Relaxed structures from a DFT study of the etch step (*O)3Si(CH3) + H2O(g) → (*O)2Si(CH3)(OH) + *OH (H2O breaking the Si-O back bond) on α-cristobalite SiO2(101) with 4.9 single silanols per nm²

They can include metastable forms, forms that only their symmetry keeps from distorting, and reference structures, such as a clean host or a free molecule. Many lattices were held, and may come from another functional. Learned potentials proposed many of the starting structures, and made any amorphous part.

A slab (1 C, 20 H, 64 O and 32 Si atoms), relaxed in r2SCAN+rVV10 with the first 40 atoms held:
117
Lattice="12.8567 0 0 -2.0524 12.6918 0 0 0 22.5" pbc="T T F"
H 7.08 2.814 6
H 3.353 5.987 6
H -0.375 9.16 6
H 8.755 12.333 6
H 1.73 0.184 6.474
H 10.859 3.357 6.474
H 7.132 6.53 6.474
H 3.405 9.703 6.474
O 5.86 1.102 7.332
O 2.133 4.275 7.332
O 11.262 7.448 7.332
O 7.535 10.621 7.332
Si 6.589 2.542 7.355
Si 2.862 5.715 7.355
Si -0.866 8.888 7.355
Si 8.264 12.061 7.355
Si 2.254 0.295 7.843
O 9.267 0.518 7.774
Si 11.383 3.467 7.843
O 5.539 3.691 7.774
Si 7.656 6.64 7.843
O 1.812 6.864 7.774
Si 3.929 9.813 7.843
O 10.941 10.037 7.774
O 0 2.816 7.898
O 9.129 5.989 7.898
O 5.402 9.162 7.898
O 1.675 12.335 7.898
Si 5.232 0.017 8.345
O 2.383 1.84 8.29
Si 1.505 3.19 8.345
O 11.512 5.013 8.29
Si 10.634 6.363 8.345
O 7.785 8.186 8.29
Si 6.907 9.536 8.345
O 4.058 11.358 8.29
O 7.806 2.577 8.414
O 4.078 5.75 8.414
O 0.351 8.923 8.414
O 9.481 12.096 8.414
Si 9.109 1.722 8.847
Si 1.648 8.063 8.85
O 10.409 2.68 8.863
Si 5.378 4.892 8.854
O 6.679 5.85 8.865
O 2.953 9.017 8.868
Si 10.778 11.238 8.853
O -0.773 12.19 8.866
O 5.26 0.623 9.841
O 1.544 3.841 9.819
O 10.67 7.021 9.815
O 6.893 10.166 9.835
O 8.945 1.147 10.343
O 1.433 7.457 10.332
O 10.553 10.672 10.349
O 5.199 4.318 10.355
O 0.137 2.139 11.223
O 9.168 5.381 11.198
Si 9.984 6.778 11.248
Si 4.613 0.411 11.303
Si 0.882 3.577 11.261
O 5.452 8.559 11.331
Si 6.255 9.971 11.304
O 1.731 11.714 11.328
O 3.61 1.647 11.598
O -0.166 4.761 11.593
O 8.981 7.994 11.585
O 5.271 11.193 11.675
Si 9.441 1.405 11.862
Si 5.681 4.536 11.888
Si 1.911 7.664 11.864
Si 11.073 10.853 11.873
O -0.321 10.203 12.037
O 10.903 0.776 12.124
O 7.154 3.928 12.141
O 3.382 7.033 12.087
O 9.575 2.982 12.195
O 5.793 6.109 12.249
O 2.057 9.23 12.219
Si 8.701 4.329 12.346
O -1.643 12.414 12.274
O 5.766 0.446 12.436
Si 12.457 1.116 12.369
O 2.04 3.62 12.392
O 11.138 6.758 12.383
Si 4.908 7.45 12.378
O 7.443 9.975 12.403
Si 1.209 10.599 12.384
Si 3.365 2.76 12.747
Si -0.402 5.887 12.736
O 8.375 0.687 12.827
O 4.63 3.765 12.849
O 0.868 6.884 12.826
Si 8.754 9.097 12.751
O 10.033 10.083 12.849
Si 5.078 12.334 12.833
O -0.168 1.818 13.825
O 8.944 5.014 13.808
O 4.993 8.046 13.904
O 1.413 11.183 13.882
H 9.856 4.975 14.134
H 0.741 1.778 14.16
O 3.012 2.034 14.165
O -0.756 5.158 14.151
H 5.883 8.227 14.238
O 8.406 8.358 14.16
H -0.412 4.265 14.282
H 8.734 7.459 14.282
H 3.447 1.195 14.355
H 1.783 10.52 14.502
C 4.961 11.625 14.518
H 4.133 10.921 14.61
H 3.437 8.724 14.8
H 5.891 11.109 14.773
O 2.632 9.091 15.207
H 4.81 12.423 15.251
H 2.661 8.826 16.13

A slab (1 C, 20 H, 64 O and 32 Si atoms), relaxed in r2SCAN+rVV10 with the first 40 atoms held:
117
Lattice="12.8567 0 0 -2.0524 12.6918 0 0 0 22.5" pbc="T T F"
H 7.08 2.814 6
H 3.353 5.987 6
H -0.375 9.16 6
H 8.755 12.333 6
H 1.73 0.184 6.474
H 10.859 3.357 6.474
H 7.132 6.53 6.474
H 3.405 9.703 6.474
O 5.86 1.102 7.332
O 2.133 4.275 7.332
O 11.262 7.448 7.332
O 7.535 10.621 7.332
Si 6.589 2.542 7.355
Si 2.862 5.715 7.355
Si -0.866 8.888 7.355
Si 8.264 12.061 7.355
Si 2.254 0.295 7.843
O 9.267 0.518 7.774
Si 11.383 3.467 7.843
O 5.539 3.691 7.774
Si 7.656 6.64 7.843
O 1.812 6.864 7.774
Si 3.929 9.813 7.843
O 10.941 10.037 7.774
O 0 2.816 7.898
O 9.129 5.989 7.898
O 5.402 9.162 7.898
O 1.675 12.335 7.898
Si 5.232 0.017 8.345
O 2.383 1.84 8.29
Si 1.505 3.19 8.345
O 11.512 5.013 8.29
Si 10.634 6.363 8.345
O 7.785 8.186 8.29
Si 6.907 9.536 8.345
O 4.058 11.358 8.29
O 7.806 2.577 8.414
O 4.078 5.75 8.414
O 0.351 8.923 8.414
O 9.481 12.096 8.414
Si 9.103 1.717 8.853
O 10.405 2.675 8.863
Si 5.378 4.891 8.853
O 6.682 5.843 8.865
Si 1.651 8.067 8.854
O 2.957 9.017 8.866
Si 10.781 11.24 8.853
O -0.771 12.194 8.866
O 5.271 0.668 9.822
O 1.521 3.836 9.821
O 10.649 7.011 9.823
O 6.913 10.163 9.827
O 5.179 4.308 10.35
O 8.911 1.14 10.351
O 1.447 7.517 10.362
O 10.596 10.682 10.359
Si 4.569 0.467 11.249
O -0.008 2.21 11.219
Si 0.813 3.607 11.246
O 9.086 5.453 11.247
O 5.642 8.323 11.231
Si 6.221 9.848 11.248
Si 9.953 6.823 11.261
O 1.832 11.692 11.294
O 3.422 1.601 11.46
O 5.028 10.903 11.493
O -0.187 4.834 11.557
O 8.987 8.071 11.582
Si 9.366 1.432 11.874
Si 5.625 4.446 11.9
Si 1.923 7.712 11.899
Si 11.053 10.934 11.894
O 9.558 3.02 12.128
O 7.117 3.859 12.137
O 3.403 7.113 12.111
O 10.808 0.78 12.191
O -0.324 10.349 12.157
Si 8.65 4.337 12.341
O 2.015 9.269 12.324
O -1.703 12.504 12.255
O 5.634 0.728 12.431
Si 12.357 1.179 12.378
O 1.963 3.602 12.391
O 5.711 5.977 12.381
O 11.111 6.797 12.396
Si 4.965 7.407 12.389
O 7.372 10.006 12.389
Si 1.233 10.676 12.408
H 4.723 10.968 12.415
Si 3.257 2.667 12.674
Si -0.417 5.93 12.728
Si 8.715 9.176 12.737
O 4.572 3.605 12.8
O 0.864 6.913 12.834
O 9.987 10.173 12.847
O 8.281 0.792 12.881
Si 6.809 0.629 13.534
O -0.244 1.883 13.83
O 8.872 4.942 13.839
O 5.144 8.138 13.831
O 1.442 11.383 13.872
H 3.15 0.934 14.103
H 0.672 1.832 14.146
O 2.918 1.873 14.062
H 9.79 4.935 14.147
O -0.769 5.176 14.13
H 6.057 8.207 14.145
O 4.546 11.755 14.066
O 8.373 8.447 14.157
H 2.346 11.317 14.215
H -0.418 4.284 14.252
H 8.815 7.615 14.353
H 6.754 2.838 14.598
H 5.218 11.361 14.63
C 6.575 1.81 14.918
H 5.559 1.755 15.318
H 7.274 1.588 15.73

A slab (1 C, 20 H, 64 O and 32 Si atoms), relaxed in r2SCAN+rVV10 with the first 40 atoms held:
117
Lattice="12.8567 0 0 -2.0524 12.6918 0 0 0 22.5" pbc="T T F"
H 7.08 2.814 6
H 3.353 5.987 6
H -0.375 9.16 6
H 8.755 12.333 6
H 1.73 0.184 6.474
H 10.859 3.357 6.474
H 7.132 6.53 6.474
H 3.405 9.703 6.474
O 5.86 1.102 7.332
O 2.133 4.275 7.332
O 11.262 7.448 7.332
O 7.535 10.621 7.332
Si 6.589 2.542 7.355
Si 2.862 5.715 7.355
Si -0.866 8.888 7.355
Si 8.264 12.061 7.355
Si 2.254 0.295 7.843
O 9.267 0.518 7.774
Si 11.383 3.467 7.843
O 5.539 3.691 7.774
Si 7.656 6.64 7.843
O 1.812 6.864 7.774
Si 3.929 9.813 7.843
O 10.941 10.037 7.774
O 0 2.816 7.898
O 9.129 5.989 7.898
O 5.402 9.162 7.898
O 1.675 12.335 7.898
Si 5.232 0.017 8.345
O 2.383 1.84 8.29
Si 1.505 3.19 8.345
O 11.512 5.013 8.29
Si 10.634 6.363 8.345
O 7.785 8.186 8.29
Si 6.907 9.536 8.345
O 4.058 11.358 8.29
O 7.806 2.577 8.414
O 4.078 5.75 8.414
O 0.351 8.923 8.414
O 9.481 12.096 8.414
Si 9.109 1.722 8.848
Si 1.647 8.062 8.846
O 10.409 2.68 8.863
Si 5.379 4.892 8.853
O 6.68 5.85 8.865
O 2.953 9.016 8.869
Si 10.778 11.238 8.852
O -0.773 12.19 8.866
O 5.258 0.625 9.841
O 1.543 3.843 9.819
O 10.675 7.022 9.815
O 6.898 10.167 9.834
O 8.945 1.152 10.347
O 1.426 7.443 10.323
O 10.556 10.67 10.348
O 5.199 4.321 10.356
O 0.132 2.157 11.235
O 9.183 5.383 11.205
Si 4.616 0.424 11.307
Si 0.887 3.589 11.264
Si 9.992 6.784 11.25
O 5.45 8.567 11.33
Si 6.259 9.976 11.303
O 1.721 11.735 11.339
O 3.621 1.667 11.602
O -0.15 4.784 11.598
O 8.987 7.998 11.584
O 5.279 11.201 11.667
Si 1.92 7.673 11.843
Si 9.441 1.408 11.868
Si 5.687 4.546 11.886
Si 11.075 10.857 11.872
O -0.318 10.206 12.039
O 10.905 0.78 12.127
O 7.159 3.936 12.135
O 3.386 7.034 12.072
O 9.577 2.984 12.206
O 5.801 6.119 12.244
O 2.065 9.241 12.172
Si 8.706 4.333 12.349
O -1.639 12.421 12.262
O 5.771 0.451 12.436
Si 12.459 1.12 12.373
O 2.046 3.635 12.392
O 11.148 6.772 12.386
Si 4.909 7.457 12.376
O 7.447 9.975 12.403
Si 1.214 10.602 12.381
Si -0.389 5.908 12.739
O 8.377 0.688 12.833
Si 3.372 2.778 12.751
O 0.88 6.917 12.838
Si 8.759 9.099 12.752
O 10.035 10.09 12.848
Si 5.08 12.334 12.833
O 4.638 3.782 12.854
O -0.163 1.811 13.833
O 8.937 5.022 13.811
O 4.972 8.046 13.902
O 1.43 11.143 13.89
H 0.743 1.761 14.172
O 3.01 2.063 14.171
H 9.841 4.974 14.154
O -0.723 5.189 14.163
O 8.422 8.357 14.16
H -0.377 4.298 14.298
H 8.729 7.448 14.268
H 5.851 8.211 14.268
H 3.491 1.262 14.407
H 1.79 10.455 14.495
C 4.953 11.601 14.507
H 4.116 10.906 14.578
H 3.381 8.694 14.837
H 5.875 11.068 14.757
H 1.971 8.244 15.241
O 2.556 9.009 15.246
H 4.806 12.383 15.257

A slab (1 C, 20 H, 64 O and 32 Si atoms), relaxed in r2SCAN+rVV10 with the first 40 atoms held:
117
Lattice="12.8567 0 0 -2.0524 12.6918 0 0 0 22.5" pbc="T T F"
H 7.08 2.814 6
H 3.353 5.987 6
H -0.375 9.16 6
H 8.755 12.333 6
H 1.73 0.184 6.474
H 10.859 3.357 6.474
H 7.132 6.53 6.474
H 3.405 9.703 6.474
O 5.86 1.102 7.332
O 2.133 4.275 7.332
O 11.262 7.448 7.332
O 7.535 10.621 7.332
Si 6.589 2.542 7.355
Si 2.862 5.715 7.355
Si -0.866 8.888 7.355
Si 8.264 12.061 7.355
Si 2.254 0.295 7.843
O 9.267 0.518 7.774
Si 11.383 3.467 7.843
O 5.539 3.691 7.774
Si 7.656 6.64 7.843
O 1.812 6.864 7.774
Si 3.929 9.813 7.843
O 10.941 10.037 7.774
O 0 2.816 7.898
O 9.129 5.989 7.898
O 5.402 9.162 7.898
O 1.675 12.335 7.898
Si 5.232 0.017 8.345
O 2.383 1.84 8.29
Si 1.505 3.19 8.345
O 11.512 5.013 8.29
Si 10.634 6.363 8.345
O 7.785 8.186 8.29
Si 6.907 9.536 8.345
O 4.058 11.358 8.29
O 7.806 2.577 8.414
O 4.078 5.75 8.414
O 0.351 8.923 8.414
O 9.481 12.096 8.414
Si 9.109 1.722 8.848
Si 1.647 8.063 8.846
O 10.409 2.68 8.863
Si 5.379 4.893 8.854
O 6.68 5.85 8.865
O 2.953 9.016 8.869
Si 10.778 11.238 8.853
O -0.773 12.19 8.866
O 5.262 0.627 9.84
O 1.545 3.842 9.819
O 10.677 7.02 9.816
O 6.895 10.167 9.834
O 8.945 1.155 10.349
O 1.425 7.445 10.324
O 10.554 10.673 10.349
O 5.196 4.324 10.358
O 0.136 2.15 11.233
O 9.187 5.376 11.203
Si 4.617 0.419 11.303
Si 0.889 3.583 11.264
Si 9.995 6.778 11.25
O 5.459 8.557 11.329
Si 6.26 9.97 11.304
O 1.725 11.729 11.327
O 3.618 1.658 11.599
O -0.149 4.776 11.599
O 8.989 7.99 11.586
O 5.274 11.189 11.676
Si 1.919 7.672 11.844
Si 9.439 1.405 11.871
Si 5.683 4.543 11.889
Si 11.074 10.856 11.874
O -0.319 10.206 12.038
O 10.905 0.782 12.13
O 7.157 3.935 12.133
O 3.385 7.034 12.069
O 9.572 2.98 12.218
O 2.063 9.239 12.18
Si 8.703 4.332 12.35
O 5.795 6.114 12.258
O -1.642 12.418 12.272
O 5.77 0.446 12.435
Si 12.459 1.12 12.375
O 2.048 3.629 12.394
O 11.15 6.764 12.387
Si 4.908 7.456 12.379
O 7.45 9.972 12.401
Si 1.214 10.604 12.376
Si -0.386 5.901 12.74
O 8.377 0.678 12.833
Si 3.372 2.767 12.75
O 0.88 6.912 12.836
Si 8.76 9.094 12.753
O 10.036 10.084 12.85
Si 5.076 12.327 12.837
O 4.637 3.771 12.855
O -0.161 1.819 13.832
O 8.929 5.028 13.81
O 4.965 8.055 13.902
O 1.43 11.162 13.88
H 0.748 1.771 14.166
O 3.01 2.045 14.167
H 9.835 4.986 14.15
O -0.712 5.18 14.165
O 8.425 8.35 14.161
H -0.392 4.276 14.278
H 8.702 7.429 14.251
H 5.843 8.23 14.266
H 3.462 1.219 14.376
H 1.777 10.477 14.495
C 4.949 11.61 14.518
H 4.101 10.931 14.61
H 3.361 8.709 14.84
H 5.865 11.065 14.766
H 1.956 8.263 15.265
O 2.54 9.029 15.253
H 4.826 12.406 15.258

A slab (1 C, 20 H, 64 O and 32 Si atoms), relaxed in r2SCAN+rVV10 with the first 40 atoms held:
117
Lattice="12.8567 0 0 -2.0524 12.6918 0 0 0 22.5" pbc="T T F"
H 7.08 2.814 6
H 3.353 5.987 6
H -0.375 9.16 6
H 8.755 12.333 6
H 1.73 0.184 6.474
H 10.859 3.357 6.474
H 7.132 6.53 6.474
H 3.405 9.703 6.474
O 5.86 1.102 7.332
O 2.133 4.275 7.332
O 11.262 7.448 7.332
O 7.535 10.621 7.332
Si 6.589 2.542 7.355
Si 2.862 5.715 7.355
Si -0.866 8.888 7.355
Si 8.264 12.061 7.355
Si 2.254 0.295 7.843
O 9.267 0.518 7.774
Si 11.383 3.467 7.843
O 5.539 3.691 7.774
Si 7.656 6.64 7.843
O 1.812 6.864 7.774
Si 3.929 9.813 7.843
O 10.941 10.037 7.774
O 0 2.816 7.898
O 9.129 5.989 7.898
O 5.402 9.162 7.898
O 1.675 12.335 7.898
Si 5.232 0.017 8.345
O 2.383 1.84 8.29
Si 1.505 3.19 8.345
O 11.512 5.013 8.29
Si 10.634 6.363 8.345
O 7.785 8.186 8.29
Si 6.907 9.536 8.345
O 4.058 11.358 8.29
O 7.806 2.577 8.414
O 4.078 5.75 8.414
O 0.351 8.923 8.414
O 9.481 12.096 8.414
Si 9.109 1.721 8.85
Si 5.379 4.892 8.849
Si 10.777 11.238 8.849
O 10.408 2.68 8.863
O 6.679 5.85 8.865
Si 1.65 8.065 8.853
O 2.953 9.021 8.867
O -0.772 12.188 8.868
O 1.531 3.856 9.808
O 10.668 7.014 9.819
O 6.924 10.169 9.827
O 5.234 0.621 9.853
O 8.947 1.145 10.349
O 5.206 4.292 10.341
O 1.449 7.487 10.349
O 10.542 10.661 10.339
O 0.134 2.142 11.215
Si 0.864 3.587 11.245
O 9.174 5.375 11.218
Si 4.62 0.427 11.336
Si 9.986 6.776 11.254
O 5.446 8.566 11.293
Si 6.262 9.964 11.281
O 1.769 11.71 11.374
O -0.19 4.765 11.578
O 8.979 7.991 11.587
O 5.284 11.203 11.606
O 3.626 1.655 11.683
Si 9.448 1.391 11.87
Si 5.69 4.548 11.865
Si 1.93 7.669 11.885
Si 11.065 10.847 11.858
O -0.33 10.184 12.011
O 10.915 0.774 12.131
O 3.405 7.054 12.1
O 9.568 2.967 12.21
O 7.151 3.917 12.155
O 5.823 6.122 12.179
O -1.634 12.407 12.247
O 2.034 9.228 12.3
Si 12.472 1.112 12.365
O 2.028 3.65 12.359
Si 8.701 4.318 12.357
O 11.14 6.768 12.389
Si 4.942 7.464 12.376
O 7.438 9.972 12.396
Si 1.185 10.601 12.396
O 5.809 0.452 12.451
Si -0.402 5.886 12.731
Si 8.75 9.098 12.749
O 8.394 0.654 12.839
Si 3.348 2.82 12.785
O 4.635 3.81 12.847
O 0.88 6.867 12.826
O 10.029 10.086 12.844
Si 5.11 12.283 12.815
O -0.131 1.801 13.82
O 8.931 4.989 13.828
O 5.097 8.033 13.885
O 1.32 11.267 13.87
O -0.763 5.157 14.145
H 5.742 1.47 14.16
H 0.776 1.756 14.163
O 2.979 2.22 14.241
H 9.844 4.957 14.153
H 5.995 8.188 14.205
O 8.41 8.365 14.162
H -0.369 4.292 14.31
H 8.737 7.466 14.287
H 4.24 10.66 14.42
C 4.973 11.47 14.45
H 1.114 10.733 14.64
H 5.94 11.039 14.722
H 3.76 1.944 14.766
O 5.544 1.796 15.053
H 5.908 2.688 15.068
H 4.682 12.177 15.229

A slab (1 C, 20 H, 64 O and 32 Si atoms), relaxed in r2SCAN+rVV10 with the first 40 atoms held:
117
Lattice="12.8567 0 0 -2.0524 12.6918 0 0 0 22.5" pbc="T T F"
H 7.08 2.814 6
H 3.353 5.987 6
H -0.375 9.16 6
H 8.755 12.333 6
H 1.73 0.184 6.474
H 10.859 3.357 6.474
H 7.132 6.53 6.474
H 3.405 9.703 6.474
O 5.86 1.102 7.332
O 2.133 4.275 7.332
O 11.262 7.448 7.332
O 7.535 10.621 7.332
Si 6.589 2.542 7.355
Si 2.862 5.715 7.355
Si -0.866 8.888 7.355
Si 8.264 12.061 7.355
Si 2.254 0.295 7.843
O 9.267 0.518 7.774
Si 11.383 3.467 7.843
O 5.539 3.691 7.774
Si 7.656 6.64 7.843
O 1.812 6.864 7.774
Si 3.929 9.813 7.843
O 10.941 10.037 7.774
O 0 2.816 7.898
O 9.129 5.989 7.898
O 5.402 9.162 7.898
O 1.675 12.335 7.898
Si 5.232 0.017 8.345
O 2.383 1.84 8.29
Si 1.505 3.19 8.345
O 11.512 5.013 8.29
Si 10.634 6.363 8.345
O 7.785 8.186 8.29
Si 6.907 9.536 8.345
O 4.058 11.358 8.29
O 7.806 2.577 8.414
O 4.078 5.75 8.414
O 0.351 8.923 8.414
O 9.481 12.096 8.414
Si 9.109 1.722 8.848
Si 1.647 8.063 8.847
O 10.409 2.68 8.863
Si 5.379 4.892 8.853
O 6.68 5.85 8.865
O 2.953 9.016 8.869
Si 10.778 11.238 8.853
O -0.773 12.19 8.866
O 5.261 0.625 9.841
O 1.546 3.843 9.819
O 10.677 7.021 9.816
O 6.896 10.165 9.835
O 8.945 1.152 10.346
O 1.425 7.444 10.323
O 10.555 10.673 10.35
O 5.198 4.321 10.356
O 0.14 2.146 11.228
O 9.18 5.38 11.2
Si 9.993 6.779 11.249
Si 4.618 0.418 11.305
Si 0.889 3.581 11.262
O 5.452 8.562 11.332
Si 6.259 9.972 11.305
O 1.729 11.725 11.333
O 3.618 1.657 11.601
O -0.153 4.77 11.596
O 8.989 7.993 11.585
O 5.278 11.195 11.674
Si 1.917 7.666 11.846
Si 9.441 1.408 11.867
Si 5.685 4.542 11.887
Si 11.075 10.856 11.874
O -0.318 10.206 12.039
O 10.906 0.78 12.125
O 7.158 3.933 12.135
O 3.384 7.028 12.069
O 9.577 2.983 12.207
O 2.063 9.233 12.185
Si 8.704 4.332 12.347
O 5.798 6.114 12.25
O -1.642 12.417 12.274
O 5.771 0.448 12.436
Si 12.459 1.119 12.371
O 2.047 3.628 12.393
O 11.147 6.761 12.385
Si 4.906 7.453 12.376
O 7.448 9.97 12.404
Si 1.216 10.599 12.38
Si 3.372 2.769 12.75
Si -0.39 5.896 12.737
O 8.378 0.687 12.831
O 0.878 6.903 12.834
Si 8.761 9.094 12.753
O 10.036 10.085 12.85
Si 5.081 12.333 12.835
O 4.637 3.774 12.853
O -0.165 1.823 13.827
O 8.937 5.024 13.807
O 4.965 8.044 13.902
O 1.43 11.153 13.886
H 9.843 4.979 14.146
H 0.743 1.776 14.164
O 3.013 2.05 14.169
O -0.723 5.172 14.16
O 8.426 8.349 14.161
H -0.399 4.27 14.277
H 8.72 7.435 14.257
H 5.844 8.217 14.265
H 3.469 1.228 14.382
H 1.795 10.473 14.496
C 4.96 11.617 14.517
H 4.122 10.925 14.607
H 3.388 8.707 14.835
H 5.883 11.084 14.766
O 2.594 9.066 15.271
H 4.823 12.411 15.256
H 2.021 8.306 15.416

A slab (1 C, 20 H, 64 O and 32 Si atoms), relaxed in r2SCAN+rVV10 with the first 40 atoms held:
117
Lattice="12.8567 0 0 -2.0524 12.6918 0 0 0 22.5" pbc="T T F"
H 7.08 2.814 6
H 3.353 5.987 6
H -0.375 9.16 6
H 8.755 12.333 6
H 1.73 0.184 6.474
H 10.859 3.357 6.474
H 7.132 6.53 6.474
H 3.405 9.703 6.474
O 5.86 1.102 7.332
O 2.133 4.275 7.332
O 11.262 7.448 7.332
O 7.535 10.621 7.332
Si 6.589 2.542 7.355
Si 2.862 5.715 7.355
Si -0.866 8.888 7.355
Si 8.264 12.061 7.355
Si 2.254 0.295 7.843
O 9.267 0.518 7.774
Si 11.383 3.467 7.843
O 5.539 3.691 7.774
Si 7.656 6.64 7.843
O 1.812 6.864 7.774
Si 3.929 9.813 7.843
O 10.941 10.037 7.774
O 0 2.816 7.898
O 9.129 5.989 7.898
O 5.402 9.162 7.898
O 1.675 12.335 7.898
Si 5.232 0.017 8.345
O 2.383 1.84 8.29
Si 1.505 3.19 8.345
O 11.512 5.013 8.29
Si 10.634 6.363 8.345
O 7.785 8.186 8.29
Si 6.907 9.536 8.345
O 4.058 11.358 8.29
O 7.806 2.577 8.414
O 4.078 5.75 8.414
O 0.351 8.923 8.414
O 9.481 12.096 8.414
Si 9.103 1.717 8.855
O 10.405 2.672 8.867
Si 5.378 4.892 8.853
O 6.68 5.847 8.864
Si 1.65 8.067 8.856
O 2.956 9.019 8.864
Si 10.782 11.239 8.854
O -0.772 12.195 8.864
O 5.291 0.654 9.828
O 1.509 3.841 9.819
O 10.643 7.013 9.821
O 6.954 10.162 9.826
O 8.887 1.12 10.35
O 5.179 4.314 10.349
O 1.44 7.519 10.361
O 10.607 10.679 10.36
H 5.278 11.89 11.088
O -0.048 2.248 11.224
Si 0.79 3.636 11.244
O 9.063 5.47 11.245
Si 6.23 9.899 11.243
Si 4.557 0.511 11.256
Si 9.931 6.839 11.254
O 5.507 8.454 11.263
O 1.793 11.75 11.298
O 3.437 1.674 11.437
O -0.195 4.879 11.542
O 5.079 11.024 11.469
O 8.969 8.096 11.56
Si 9.329 1.438 11.887
Si 5.605 4.506 11.901
Si 1.893 7.743 11.903
Si 11.048 10.953 11.898
O 9.505 3.028 12.119
O 3.36 7.121 12.141
O 10.78 0.804 12.195
O 7.087 3.916 12.172
O -0.328 10.387 12.191
O -1.73 12.531 12.228
O 5.702 6.058 12.318
O 2.008 9.308 12.287
O 5.644 0.768 12.41
Si 12.331 1.202 12.377
O 1.934 3.63 12.392
Si 8.629 4.364 12.352
O 11.079 6.819 12.397
Si 4.912 7.461 12.409
O 7.364 10.018 12.392
Si 1.233 10.717 12.421
Si 3.246 2.72 12.669
Si -0.442 5.962 12.725
Si 8.71 9.186 12.737
O 8.234 0.761 12.85
O 4.535 3.693 12.806
O 0.82 6.967 12.838
O 9.976 10.19 12.842
Si 6.777 0.594 13.573
H 4.782 11.065 13.645
O -0.263 1.892 13.832
O 8.886 4.968 13.842
O 5.087 8.161 13.86
O 1.475 11.409 13.881
O 2.915 1.906 14.044
H 3.184 0.978 14.103
H 9.806 4.954 14.145
O -0.794 5.193 14.118
O 8.374 8.442 14.144
H 0.65 1.834 14.152
H 5.985 8.255 14.204
H 2.39 11.382 14.209
O 4.528 11.795 14.225
H -0.418 4.314 14.256
H 8.819 7.613 14.345
H 6.701 2.834 14.574
C 6.555 1.81 14.925
H 5.552 1.744 15.354
H 7.277 1.615 15.722

A slab (1 C, 20 H, 64 O and 32 Si atoms), relaxed in r2SCAN+rVV10 with the first 40 atoms held:
117
Lattice="12.8567 0 0 -2.0524 12.6918 0 0 0 22.5" pbc="T T F"
H 7.08 2.814 6
H 3.353 5.987 6
H -0.375 9.16 6
H 8.755 12.333 6
H 1.73 0.184 6.474
H 10.859 3.357 6.474
H 7.132 6.53 6.474
H 3.405 9.703 6.474
O 5.86 1.102 7.332
O 2.133 4.275 7.332
O 11.262 7.448 7.332
O 7.535 10.621 7.332
Si 6.589 2.542 7.355
Si 2.862 5.715 7.355
Si -0.866 8.888 7.355
Si 8.264 12.061 7.355
Si 2.254 0.295 7.843
O 9.267 0.518 7.774
Si 11.383 3.467 7.843
O 5.539 3.691 7.774
Si 7.656 6.64 7.843
O 1.812 6.864 7.774
Si 3.929 9.813 7.843
O 10.941 10.037 7.774
O 0 2.816 7.898
O 9.129 5.989 7.898
O 5.402 9.162 7.898
O 1.675 12.335 7.898
Si 5.232 0.017 8.345
O 2.383 1.84 8.29
Si 1.505 3.19 8.345
O 11.512 5.013 8.29
Si 10.634 6.363 8.345
O 7.785 8.186 8.29
Si 6.907 9.536 8.345
O 4.058 11.358 8.29
O 7.806 2.577 8.414
O 4.078 5.75 8.414
O 0.351 8.923 8.414
O 9.481 12.096 8.414
Si 9.102 1.716 8.859
O 10.405 2.673 8.862
Si 5.378 4.891 8.855
O 6.68 5.845 8.864
Si 1.648 8.065 8.856
O 2.957 9.025 8.878
Si 10.783 11.241 8.853
O -0.769 12.193 8.865
O 5.279 0.667 9.819
O 1.523 3.835 9.82
O 10.647 7.003 9.826
O 6.908 10.153 9.832
O 8.901 1.131 10.35
O 5.173 4.309 10.35
O 1.435 7.516 10.359
O 10.613 10.68 10.359
O -0.02 2.207 11.205
Si 0.81 3.598 11.243
O 5.645 8.289 11.219
H 4.19 10.66 11.197
Si 4.607 0.482 11.267
O 9.1 5.429 11.257
Si 9.957 6.805 11.268
Si 6.249 9.798 11.261
O 1.968 11.654 11.312
O 3.409 1.558 11.479
O -0.181 4.833 11.555
O 8.991 8.057 11.589
O 5.038 10.828 11.628
Si 9.35 1.396 11.886
Si 5.621 4.429 11.903
Si 1.921 7.696 11.896
Si 11.081 10.94 11.89
O 7.114 3.85 12.123
O 3.401 7.085 12.069
O -0.276 10.388 12.138
O 10.808 0.757 12.165
O 9.542 2.986 12.153
Si 8.647 4.314 12.35
O 2.043 9.256 12.312
O -1.694 12.51 12.251
O 5.688 0.793 12.404
Si 12.348 1.175 12.366
O 1.958 3.579 12.387
O 5.705 5.957 12.402
O 11.118 6.79 12.399
Si 4.955 7.381 12.388
O 7.394 9.999 12.381
Si 1.281 10.676 12.426
Si 3.248 2.645 12.682
Si -0.414 5.919 12.735
Si 8.742 9.171 12.745
O 4.561 3.586 12.79
O 0.865 6.91 12.838
O 10.023 10.16 12.837
O 8.286 0.716 12.877
Si 6.816 0.567 13.565
H 4.766 11.046 13.606
O -0.263 1.889 13.814
O 8.854 4.93 13.844
O 5.082 8.147 13.811
O 1.49 11.381 13.881
H 3.16 0.938 14.145
O 2.903 1.869 14.075
O -0.756 5.158 14.133
H 0.644 1.82 14.152
H -0.422 4.259 14.244
H 9.761 4.896 14.182
H 5.965 8.247 14.19
O 8.401 8.458 14.166
H 2.411 11.393 14.202
O 4.512 11.767 14.201
H 8.845 7.632 14.383
H 6.775 2.799 14.59
C 6.6 1.776 14.927
H 5.589 1.73 15.341
H 7.304 1.557 15.734
